Relaxed surfaces of Ti31S32 (Cm)

Miller indices refer to the conventional cell with roughly a = 8.6 Å, b = 3.3 Å, c = 67.7 Å, beta = 94.1°. A slab's termination, or an adsorbate's site, needn't be the most stable one. Unless it was free, the lattice is the bulk crystal's, which may come from another functional.

A (31-3) slab (160 S and 155 Ti atoms), relaxed in r2SCAN with the first 114 atoms held:
315
Lattice="6.5067 0 0 2.4727 67.5508 0 0 0 25.3339" pbc="T T F"
Ti 6.305 12.526 10.801
Ti 4.558 23.15 10.839
S 6.335 10.053 10.939
Ti 2.811 33.773 10.876
Ti 7.57 44.396 10.913
Ti 5.821 55.02 10.949
S 4.585 20.677 10.973
S 2.838 31.3 11.01
S 7.597 41.923 11.047
Ti 4.068 65.65 10.979
S 5.848 52.547 11.083
S 4.094 63.172 11.113
Ti 2.26 10.418 11.224
Ti 7.019 21.043 11.261
Ti 5.272 31.666 11.298
Ti 3.524 42.289 11.335
S 2.293 7.947 11.365
S 7.046 18.571 11.395
S 5.299 29.194 11.433
Ti 8.282 52.913 11.371
Ti 6.531 63.54 11.404
S 3.551 39.817 11.47
S 8.309 50.44 11.506
S 6.559 61.065 11.54
Ti 4.721 8.307 11.646
Ti 2.973 18.936 11.683
Ti 1.226 29.559 11.721
S 4.764 5.838 11.799
S 3 16.464 11.817
Ti 5.985 40.182 11.758
Ti 4.237 50.806 11.793
Ti 2.488 61.432 11.829
S 4.748 2.03 11.94
S 1.253 27.087 11.855
S 6.012 37.71 11.892
S 4.264 48.333 11.928
S 2.515 58.958 11.963
Ti 0.684 6.202 12.078
Ti 5.434 16.83 12.105
Ti 3.687 27.453 12.143
S 0.747 3.851 12.249
S 5.461 14.357 12.239
Ti 1.939 38.076 12.18
Ti 6.698 48.699 12.216
S 3.714 24.98 12.277
S 1.966 35.603 12.314
Ti 4.949 59.324 12.252
S 6.725 46.227 12.35
S 4.976 56.851 12.386
S 3.191 67.436 12.382
Ti 3.127 3.952 12.486
Ti 1.388 14.723 12.527
Ti 6.148 25.346 12.565
Ti 4.4 35.969 12.602
Ti 2.652 46.592 12.638
Ti 3.188 0.358 12.706
S 1.416 12.25 12.662
S 6.175 22.874 12.699
S 4.427 33.497 12.736
Ti 7.411 57.217 12.674
S 2.679 44.12 12.773
S 7.437 54.744 12.809
S 5.676 65.369 12.83
Ti 3.849 12.616 12.949
Ti 2.102 23.239 12.987
Ti 6.861 33.863 13.024
S 3.879 10.143 13.086
S 2.129 20.767 13.121
Ti 5.113 44.486 13.061
Ti 3.365 55.11 13.097
Ti 8.119 65.74 13.127
S 6.888 31.39 13.158
S 5.14 42.013 13.195
S 3.392 52.637 13.231
S 8.145 63.262 13.261
Ti 6.311 10.508 13.372
Ti 4.563 21.133 13.409
Ti 2.816 31.756 13.446
S 6.344 8.037 13.513
S 4.59 18.661 13.543
Ti 7.575 42.379 13.483
Ti 5.826 53.003 13.519
S 2.843 29.284 13.581
S 7.602 39.907 13.617
Ti 4.075 63.63 13.552
S 5.853 50.53 13.653
S 4.103 61.155 13.688
Ti 2.265 8.397 13.794
Ti 7.024 19.026 13.831
S 2.308 5.928 13.947
Ti 5.277 29.649 13.868
Ti 3.529 40.272 13.905
Ti 8.287 50.896 13.941
S 7.051 16.554 13.965
S 5.304 27.177 14.003
S 3.556 37.8 14.04
Ti 6.538 61.522 13.977
S 2.292 2.12 14.088
S 1.808 48.423 14.076
S 6.565 59.048 14.111
Ti 4.735 6.291 14.226
Ti 2.978 16.92 14.253
Ti 1.231 27.543 14.291
Ti 5.99 38.166 14.328
S 4.798 3.94 14.397
S 3.005 14.447 14.387
S 1.258 25.07 14.425
Ti 4.242 48.789 14.364
Ti 2.493 59.414 14.4
S 6.017 35.693 14.462
S 4.269 46.317 14.498
S 2.52 56.941 14.534
S 7.242 67.526 14.53
Ti 0.671 4.042 14.634
S 2.224 1.662 6.995
S 3.111 5.571 7.378
S 1.342 16.163 7.412
S 6.1 26.785 7.449
S 4.353 37.409 7.486
S 2.604 48.033 7.522
S 5.802 3.711 7.639
S 7.354 58.674 7.56
Ti 2.726 7.844 7.766
Ti 0.918 18.45 7.847
Ti 5.494 5.978 7.949
S 3.852 14.126 7.888
S 2.103 24.748 7.925
Ti 5.676 29.072 7.885
Ti 3.929 39.695 7.922
Ti 3.735 16.496 8.034
S 6.862 35.371 7.962
S 5.113 45.995 7.999
Ti 2.18 50.32 7.958
S 3.362 56.625 8.034
Ti 6.944 60.969 7.99
Ti 1.988 27.118 8.071
Ti 6.747 37.741 8.108
Ti 4.999 48.365 8.144
S 7.98 67.244 8.07
Ti 3.243 58.995 8.183
Ti 1.548 3.411 8.291
S 6.342 12.103 8.312
Ti 6.198 14.521 8.374
S 4.589 22.728 8.353
Ti 4.445 25.147 8.411
S 2.841 33.351 8.39
Ti 2.697 35.77 8.448
S 7.6 43.975 8.427
Ti 1.302 0.163 8.515
Ti 7.456 46.394 8.485
S 5.85 54.601 8.463
Ti 5.706 57.02 8.52
S 4.08 65.266 8.488
S 2.29 10.043 8.639
S 7.037 20.667 8.662
S 5.289 31.29 8.699
S 3.541 41.913 8.736
Ti 2.2 12.432 8.803
Ti 6.96 23.048 8.84
S 8.299 52.538 8.772
S 6.534 63.193 8.795
Ti 5.212 33.671 8.877
Ti 3.464 44.294 8.914
Ti 8.221 54.921 8.949
Ti 6.483 65.608 8.967
S 4.762 7.934 9.153
Ti 4.667 10.358 9.168
S 3.003 18.532 9.154
Ti 2.902 20.973 9.214
S 1.255 29.154 9.191
S 6.014 39.777 9.228
Ti 7.661 31.596 9.252
Ti 5.913 42.219 9.288
S 4.265 50.402 9.264
Ti 4.164 52.843 9.325
S 2.516 61.043 9.294
Ti 2.397 63.491 9.361
Ti 0.695 8.152 9.534
Ti 5.433 18.782 9.582
Ti 3.685 29.405 9.619
S 0.695 5.725 9.672
S 5.432 16.366 9.707
S 3.684 26.99 9.745
Ti 1.937 40.028 9.656
Ti 6.695 50.652 9.692
Ti 4.949 61.282 9.722
S 1.937 37.613 9.782
S 6.695 48.237 9.818
S 0.648 1.937 9.899
Ti 3.167 6.093 9.895
Ti 1.377 16.717 9.931
S 4.943 58.865 9.852
S 3.232 3.706 10.044
Ti 6.136 27.34 9.969
Ti 4.389 37.963 10.006
Ti 2.64 48.586 10.042
S 1.376 14.25 10.12
Ti 7.397 59.216 10.075
S 6.135 24.872 10.157
S 4.388 35.495 10.194
S 2.639 46.119 10.23
S 5.564 67.41 10.244
Ti 5.642 3.865 10.256
S 7.396 56.746 10.265
Ti 3.834 14.63 10.358
Ti 2.086 25.253 10.395
Ti 6.845 35.876 10.432
Ti 5.561 0.249 10.516
S 3.857 12.146 10.544
Ti 5.097 46.499 10.469
Ti 3.348 57.126 10.504
S 2.108 22.77 10.582
S 6.867 33.393 10.619
S 5.119 44.017 10.656
S 3.369 54.642 10.691
S 8.101 65.289 10.72
Ti 5.439 14.835 14.72
S 5.47 12.349 14.753
S 3.72 22.97 14.794
Ti 3.692 25.456 14.759
S 1.972 33.592 14.832
Ti 1.944 36.079 14.796
Ti 6.703 46.702 14.832
Ti 0.774 0.394 14.905
S 6.731 44.216 14.868
S 4.982 54.838 14.904
Ti 4.954 57.325 14.867
S 3.225 65.457 14.931
Ti 1.397 12.731 15.147
S 1.455 10.252 15.171
S 6.202 20.872 15.21
Ti 6.156 23.35 15.187
S 4.454 31.494 15.248
Ti 4.409 33.972 15.224
S 2.706 42.118 15.285
Ti 2.661 44.596 15.26
S 7.464 52.741 15.321
Ti 7.419 55.218 15.296
Ti 5.676 65.821 15.309
S 5.706 63.354 15.355
Ti 3.874 10.647 15.531
Ti 2.117 21.262 15.566
Ti 6.877 31.884 15.604
Ti 5.129 42.507 15.641
S 3.926 8.134 15.666
S 2.131 18.747 15.703
S 6.89 29.368 15.741
Ti 3.38 53.13 15.677
Ti 8.127 63.746 15.712
S 5.142 39.992 15.778
S 3.394 50.615 15.813
S 8.15 61.235 15.852
Ti 6.395 8.531 15.98
Ti 4.611 19.155 16.012
S 6.426 5.975 16.124
Ti 2.865 29.776 16.05
Ti 7.624 40.399 16.087
Ti 5.875 51.022 16.123
S 4.511 16.628 16.178
S 2.763 27.246 16.217
Ti 4.116 61.644 16.161
Ti 6.958 17.119 16.339
S 7.522 37.869 16.254
S 5.774 48.493 16.29
S 4.024 59.113 16.323
Ti 2.343 6.47 16.353
Ti 5.21 27.739 16.377
Ti 3.463 38.362 16.414
Ti 8.221 48.985 16.45
Ti 6.47 59.6 16.483
Ti 4.904 4.258 16.622
S 6.283 2.281 16.702
S 0.543 14.621 16.724
Ti 2.997 14.842 16.691
Ti 1.256 25.452 16.73
S 2.34 0.054 16.815
Ti 4.915 0.339 16.827
S 5.302 25.236 16.763
S 3.554 35.858 16.8
Ti 6.015 36.074 16.767
S 1.806 46.482 16.836
Ti 4.267 46.698 16.804
Ti 2.519 57.318 16.841
S 6.564 57.102 16.87
Ti 5.41 12.843 17.023
S 2.982 12.419 17.118
Ti 3.655 23.458 17.066
Ti 1.907 34.08 17.104
Ti 6.666 44.704 17.14
S 1.227 23.025 17.159
S 5.986 33.648 17.197
S 4.238 44.271 17.233
Ti 4.917 55.325 17.176
Ti 3.085 66.01 17.189
S 2.49 54.893 17.27
S 7.189 65.459 17.309
S 5.537 10.488 17.496
Ti 1.391 10.591 17.459
S 3.788 21.1 17.541
Ti 6.151 21.179 17.501
Ti 4.404 31.801 17.539
S 2.896 4.609 17.619
S 2.041 31.722 17.578
S 6.799 42.346 17.615
Ti 2.656 42.424 17.575
Ti 7.414 53.046 17.612
S 5.051 52.968 17.651
S 3.298 63.615 17.694
Ti 5.643 63.611 17.656
S 1.522 8.272 17.811
S 6.244 18.842 17.889
S 4.497 29.464 17.926
S 2.749 40.087 17.963
S 7.507 50.71 17.999
S 5.755 61.298 18.05

A (31-5) slab (160 S and 155 Ti atoms), relaxed in r2SCAN with the first 118 atoms held:
315
Lattice="6.5067 0 0 -2.4394 67.8667 0 0 0 25.3414" pbc="T T F"
Ti 5.596 6.242 10.64
S 1.248 29.373 10.678
Ti -0.686 55.342 10.699
S 3.154 2.07 10.767
S -0.179 12.316 10.84
S 0.534 20.844 10.759
Ti -1.398 46.813 10.78
Ti 3.682 29.756 10.943
Ti 4.395 38.284 10.862
S 0.053 61.412 10.906
S 5.659 3.906 10.96
Ti 2.969 21.227 11.023
S -0.659 52.883 10.989
Ti 2.255 12.698 11.103
S -1.371 44.354 11.071
Ti 1.532 4.022 11.19
S 3.709 27.297 11.233
S 4.422 35.825 11.152
Ti 2.488 61.797 11.171
S 2.995 18.769 11.313
Ti 1.063 44.737 11.335
Ti 1.775 53.266 11.254
S 3.191 67.824 11.343
S 2.284 10.24 11.397
Ti 0.35 36.209 11.416
Ti -0.364 27.68 11.497
S 1.802 50.807 11.544
S 2.515 59.336 11.462
Ti 1.594 0.449 11.637
Ti 5.429 19.152 11.578
S 1.09 42.278 11.626
Ti 4.717 10.622 11.659
S 0.377 33.75 11.707
Ti -1.558 59.72 11.727
S -0.337 25.221 11.788
Ti 4.237 51.19 11.808
S 5.456 16.693 11.868
Ti 3.524 42.661 11.89
S -0.831 65.789 11.921
S 4.749 8.164 11.956
Ti 2.811 34.133 11.971
S -1.531 57.26 12.017
Ti 1.384 17.076 12.132
Ti 2.097 25.604 12.052
S 4.264 48.731 12.099
Ti 0.67 8.541 12.213
S 3.551 40.202 12.181
Ti 1.612 66.179 12.194
S 2.124 23.146 12.342
S 2.838 31.674 12.262
Ti 0.904 57.644 12.282
S 1.411 14.617 12.423
Ti -0.522 40.586 12.445
Ti 0.191 49.114 12.363
S 0.714 6.087 12.523
Ti 5.272 32.057 12.526
S 1.638 63.714 12.485
Ti 4.558 23.529 12.606
S 0.931 55.184 12.572
Ti 3.844 15 12.687
S -0.495 38.127 12.735
S 0.218 46.655 12.654
Ti 3.14 6.467 12.778
S 5.299 29.598 12.816
Ti 3.365 55.568 12.837
Ti 4.075 64.099 12.752
S 0.698 2.296 12.904
S 4.585 21.07 12.897
Ti 2.652 47.039 12.918
S 3.872 12.541 12.978
Ti 1.939 38.51 13
S 4.103 61.638 13.044
S 3.203 4.132 13.098
Ti 1.226 29.981 13.08
S 3.392 53.108 13.127
Ti -0.201 12.924 13.241
Ti 0.513 21.453 13.161
S 2.679 44.579 13.209
Ti 5.583 4.248 13.327
S 1.966 36.051 13.29
Ti 0.032 62.023 13.309
S 1.253 27.523 13.371
Ti -0.681 53.492 13.391
S 3.174 0.183 13.481
S -0.172 10.465 13.535
S 0.539 18.994 13.451
Ti -1.393 44.963 13.473
Ti 3.687 27.906 13.635
Ti 4.4 36.434 13.554
S 0.059 59.562 13.6
Ti 2.973 19.377 13.716
S -0.654 51.033 13.682
Ti 5.644 0.675 13.775
Ti 2.26 10.847 13.797
S 4.427 33.975 13.845
S -1.366 42.504 13.764
S 3.714 25.447 13.926
Ti 1.78 51.416 13.946
Ti 2.493 59.945 13.864
S 3 16.919 14.006
Ti 1.068 42.887 14.028
S 2.293 8.39 14.094
Ti 0.355 34.359 14.109
S 3.22 66.015 14.059
Ti -0.359 25.83 14.19
S 1.808 48.957 14.237
S 2.52 57.486 14.155
Ti 5.434 17.302 14.27
S 1.095 40.428 14.319
Ti -0.844 66.404 14.332
Ti 4.721 8.767 14.351
S 0.382 31.9 14.4
Ti -1.552 57.869 14.42
S -0.332 23.371 14.48
Ti 4.242 49.34 14.501
S 5.461 14.843 14.561
Ti 3.529 40.811 14.583
S -0.818 63.94 14.622
S 5.077 33.232 7.336
S -0.721 41.755 7.254
S 4.363 24.706 7.416
S 3.652 16.215 7.487
S 3.933 65.278 7.512
S 3.099 7.594 7.57
S 3.322 56.704 7.63
S 2.621 48.176 7.71
Ti 3.591 67.611 7.773
S 4.857 1.771 7.886
Ti 2.669 9.902 7.866
S 1.249 31.126 7.93
S 1.958 39.647 7.856
Ti 2.883 59.008 7.933
S 0.535 22.6 8.01
Ti 0.822 33.445 8.037
Ti 1.53 41.969 7.96
Ti 2.18 50.478 8.011
S -0.191 14.08 8.089
Ti 0.107 24.919 8.118
S -0.017 63.239 8.137
S 5.632 5.586 8.202
Ti 5.497 7.95 8.159
Ti 5.915 16.396 8.191
S -0.679 54.708 8.244
Ti -0.791 57.078 8.234
Ti -0.195 65.612 8.176
Ti 4.334 40.123 8.304
S -1.374 46.179 8.319
Ti -1.486 48.551 8.312
Ti 3.624 31.598 8.382
S 4.444 37.703 8.398
S 1.742 3.722 8.518
S 2.278 12.178 8.53
Ti 2.189 14.604 8.515
Ti 2.912 23.07 8.462
S 3.732 29.177 8.473
Ti 1.454 6.04 8.619
S 3.02 20.651 8.552
S 2.496 61.285 8.602
Ti 2.323 63.702 8.603
S 1.802 52.751 8.692
Ti 1.663 55.169 8.686
S 1.153 44.232 8.825
Ti 0.957 46.652 8.765
Ti -0.442 29.574 8.948
S 0.442 35.696 8.914
Ti 0.273 38.096 8.879
Ti 5.352 21.047 9.029
S -0.27 27.171 8.996
Ti 4.641 12.482 9.096
S 5.526 18.644 9.082
Ti -1.632 61.57 9.146
S -0.933 67.733 9.08
Ti 4.002 3.596 9.188
S 4.751 10.045 9.161
Ti 4.185 53.037 9.225
S -1.539 59.152 9.232
Ti 3.52 44.509 9.298
S 4.261 50.618 9.317
Ti 2.095 27.475 9.447
Ti 2.805 36.004 9.371
Ti 3.979 0.217 9.519
Ti 1.386 18.953 9.524
S 3.5 42.082 9.483
Ti 0.668 10.343 9.569
S 2.078 25.037 9.642
S 2.792 33.564 9.561
Ti 0.887 59.445 9.643
S 1.359 16.519 9.731
Ti -0.553 42.408 9.704
Ti 0.182 50.917 9.723
Ti 5.249 33.879 9.784
S 1.55 65.609 9.804
S 0.676 7.942 9.857
Ti 3.824 16.824 9.947
Ti 4.536 25.352 9.865
S 0.893 57.044 9.929
S 0.187 48.517 10.013
Ti 4.033 65.94 10.016
Ti 3.126 8.275 10.052
S -0.55 39.979 10.092
Ti 3.352 57.396 10.12
S 5.245 31.451 10.17
Ti 2.643 48.867 10.202
S 3.814 14.381 10.317
S 4.531 22.924 10.251
Ti 1.906 40.346 10.285
S 3.137 5.801 10.403
Ti 0.482 23.299 10.44
Ti 1.195 31.827 10.36
S 4.036 63.475 10.359
Ti -0.231 14.77 10.517
S 2.653 46.401 10.535
S 3.356 54.933 10.454
S 1.951 37.882 10.628
Ti 0 63.883 10.576
S 4.805 6.261 14.634
S -1.529 55.399 14.649
Ti 2.808 32.309 14.684
S 4.268 46.862 14.745
Ti 2.095 23.78 14.765
S 3.554 38.34 14.828
Ti 0.718 6.718 14.944
Ti 1.391 15.241 14.854
S 2.84 29.819 14.908
Ti 1.619 64.334 14.934
S 2.126 21.29 14.989
Ti 0.909 55.813 15.006
S 1.437 12.78 15.058
Ti 0.202 47.281 15.088
S 1.672 61.872 15.127
S 4.748 2.556 15.183
S 0.802 4.34 15.194
Ti -0.523 38.766 15.182
S 0.959 53.35 15.205
Ti 4.555 21.709 15.347
Ti 5.269 30.24 15.266
S 0.223 44.789 15.327
Ti 3.842 13.195 15.397
S -0.488 36.269 15.407
Ti 3.171 4.488 15.456
S 5.305 27.741 15.488
Ti 3.372 53.765 15.538
Ti 4.087 62.277 15.468
S 0.721 0.403 15.64
S 4.589 19.206 15.573
S 3.893 10.693 15.682
Ti 1.974 36.679 15.732
Ti 2.679 45.2 15.653
S 4.107 59.78 15.747
Ti 1.261 28.152 15.812
S 3.399 51.258 15.827
Ti 0.549 19.621 15.894
Ti -0.142 11.12 15.971
S 1.91 34.197 16.043
S 2.631 42.715 15.954
Ti 0.088 60.204 16.041
Ti 3.292 0.93 16.093
S 1.196 25.669 16.125
Ti -1.405 43.13 16.116
Ti -0.627 51.683 16.116
S 0.475 17.134 16.217
Ti 4.385 34.611 16.197
S 0.666 66.203 16.216
S -0.209 8.598 16.292
Ti 3.671 26.083 16.277
Ti 2.235 9.104 16.407
Ti 2.951 17.544 16.366
S -0.716 49.167 16.438
S -0.016 57.693 16.358
Ti 3.117 66.737 16.421
Ti 2.44 58.188 16.494
S -1.409 40.703 16.601
Ti 0.988 41.116 16.573
Ti 1.72 49.696 16.563
Ti -0.441 24.059 16.735
S 4.384 32.181 16.689
Ti 0.274 32.588 16.654
Ti 5.334 15.508 16.793
S 3.67 23.651 16.77
S 2.461 6.624 16.925
Ti 4.924 6.765 16.942
S 2.925 15.076 16.862
Ti -1.599 55.99 16.9
Ti -0.845 64.482 16.869
Ti 4.391 47.318 17.046
S 2.481 55.674 17.017
S 3.209 64.204 16.954
Ti 3.695 38.807 17.122
S 1.91 47.244 17.109
Ti 2.981 30.282 17.203
S 1.205 38.712 17.189
Ti 1.383 13.224 17.329
Ti 2.267 21.749 17.283
S 0.491 30.184 17.271
S 2.544 3.027 17.442
Ti 1.031 4.779 17.408
S 5.525 13.17 17.384
S -0.224 21.653 17.351
S -0.734 62.184 17.444
Ti 1.649 62.33 17.395
Ti 0.118 45.725 17.471
S -1.459 53.695 17.511
Ti 0.915 53.819 17.469
Ti 5.193 28.675 17.633
Ti -0.6 37.202 17.553
S 4.359 44.951 17.608
Ti 4.478 20.146 17.717
S 3.644 36.433 17.686
S 1.496 10.922 17.843
S 2.217 19.375 17.848
S 2.931 27.907 17.767
S 4.723 0.431 17.879
S 1.73 60.009 17.926
S 1.007 51.509 18.003
S 5.642 5.358 18.577
